Relaxed surfaces of MnN (P4/mmm)

Miller indices refer to the conventional cell with roughly a = 3.0 Å, c = 30.1 Å. A slab's termination, or an adsorbate's site, needn't be the most stable one. Unless it was free, the lattice is the bulk crystal's, which may come from another functional.

A (001) slab (13 Mn and 13 N atoms, net moment 4.7 μB), relaxed in r2SCAN with the first 17 atoms held:
26
Lattice="2.9499 0 0 0 2.9499 0 0 0 42.2567" pbc="T T F"
N 0 0 13.231
Mn 1.475 1.475 13.202
Mn 0 0 15.298
N 1.475 1.475 15.302
N 0 0 17.371
Mn 1.475 1.475 17.376
Mn 0 0 19.477
N 1.475 1.475 19.477
N 0 0 21.582
Mn 1.475 1.475 21.578
Mn 0 0 23.655
N 1.475 1.475 23.651
N 0 0 25.722
Mn 1.475 1.475 25.752
Mn 0 0 27.815
N 1.475 1.475 27.853
Mn 1.475 1.475 29.806
Mn 0 0 7.246
N 1.475 1.475 7.221
Mn 1.475 1.475 9.158
Mn 0 0 11.138
N 1.475 1.475 11.1
N 1.475 1.475 31.721
Mn 0 0 31.769
N 0 0 34.05
N 0 0 35.15

A (111) slab (65 Mn and 65 N atoms, net moment 21.3 μB), relaxed in r2SCAN with the first 50 atoms held:
130
Lattice="4.1718 0 0 2.0859 30.2402 0 0 0 24.5334" pbc="T T F"
N 2.086 14.76 10.3
Mn 4.172 14.76 10.3
Mn 2.086 16.856 10.445
N 4.172 16.861 10.445
N 2.086 18.925 10.588
Mn 4.172 18.929 10.588
Mn 2.086 21.02 10.733
N 4.172 20.991 10.731
N 2.086 23.117 10.878
Mn 4.172 23.079 10.875
Mn 2.086 25.065 11.012
N 2.086 26.967 11.144
Mn 4.172 27.068 11.151
N 4.172 29.254 11.302
N 2.086 0.123 11.379
Mn 2.086 2.309 11.53
N 4.172 2.41 11.537
Mn 4.172 4.312 11.668
Mn 2.086 6.298 11.806
N 4.172 6.26 11.803
N 2.086 8.386 11.95
Mn 4.172 8.357 11.948
Mn 2.086 10.448 12.092
N 4.172 10.452 12.093
N 2.086 12.516 12.235
Mn 4.172 12.521 12.236
Mn 2.086 14.617 12.381
N 4.172 14.617 12.381
N 2.086 16.717 12.526
Mn 4.172 16.712 12.526
Mn 2.086 18.785 12.669
N 4.172 18.781 12.669
N 2.086 20.847 12.811
Mn 4.172 20.876 12.813
Mn 2.086 22.935 12.956
N 4.172 22.973 12.958
Mn 4.172 24.921 13.093
N 4.172 26.823 13.225
Mn 2.086 26.924 13.232
N 2.086 29.11 13.383
N 2.086 30.219 13.459
Mn 4.172 2.165 13.611
N 2.086 2.267 13.618
Mn 2.086 4.168 13.749
N 2.086 6.116 13.884
Mn 4.172 6.155 13.886
Mn 2.086 8.213 14.029
N 4.172 8.242 14.031
N 2.086 10.308 14.174
Mn 4.172 10.304 14.173
N 4.172 30.002 6.248
N 2.086 0.799 6.613
Mn 2.086 2.824 7.496
Mn 4.172 4.801 7.468
N 4.172 2.919 7.57
N 4.172 6.731 7.603
Mn 2.086 6.826 7.573
Mn 4.172 8.8 7.703
N 2.086 8.821 7.783
Mn 2.086 10.844 7.857
N 4.172 10.831 7.913
Mn 4.172 12.882 7.991
N 2.086 12.869 8.053
Mn 2.086 14.934 8.142
N 4.172 14.923 8.201
N 2.086 16.986 8.347
Mn 4.172 16.986 8.287
Mn 2.086 19.029 8.431
N 4.172 19.033 8.485
N 2.086 21.051 8.632
Mn 4.172 21.083 8.566
Mn 2.086 23.055 8.712
N 4.172 23.164 8.767
Mn 4.172 25.107 8.842
N 2.086 29.335 8.874
N 4.172 0.177 9.147
Mn 2.086 27.164 9.126
N 4.172 26.964 9.19
Mn 4.172 2.492 9.48
N 2.086 2.594 9.549
Mn 2.086 4.527 9.63
Mn 4.172 6.538 9.678
N 2.086 6.469 9.77
Mn 2.086 8.575 9.851
N 4.172 8.581 9.934
Mn 4.172 10.643 9.994
N 2.086 10.638 10.069
Mn 2.086 12.698 10.13
N 4.172 12.678 10.206
Mn 2.086 12.367 14.342
N 4.172 12.365 14.264
N 2.086 14.46 14.402
Mn 4.172 14.452 14.483
Mn 2.086 16.53 14.629
N 4.172 16.55 14.556
N 2.086 18.593 14.693
Mn 4.172 18.585 14.767
N 4.172 20.647 14.828
Mn 2.086 20.653 14.91
N 2.086 22.753 14.987
Mn 4.172 22.692 15.08
Mn 2.086 24.69 15.093
N 2.086 26.621 15.214
Mn 4.172 26.686 15.286
Mn 2.086 2.136 15.643
N 4.172 2.285 15.574
N 4.172 29.1 15.665
Mn 4.172 4.141 15.925
N 4.172 30.175 15.931
N 4.172 6.077 15.999
Mn 2.086 6.181 16.05
N 2.086 8.183 16.131
Mn 4.172 8.151 16.196
Mn 2.086 10.201 16.33
N 4.172 10.201 16.276
N 2.086 12.245 16.418
Mn 4.172 12.242 16.479
Mn 2.086 14.299 16.618
N 4.172 14.303 16.559
N 2.086 16.36 16.705
Mn 4.172 16.35 16.766
N 4.172 18.4 16.847
Mn 2.086 18.388 16.903
N 2.086 20.415 16.979
Mn 4.172 20.434 17.059
Mn 2.086 22.411 17.181
N 4.172 22.505 17.156
N 4.172 26.336 17.213
Mn 4.172 24.433 17.282
Mn 2.086 26.342 17.276
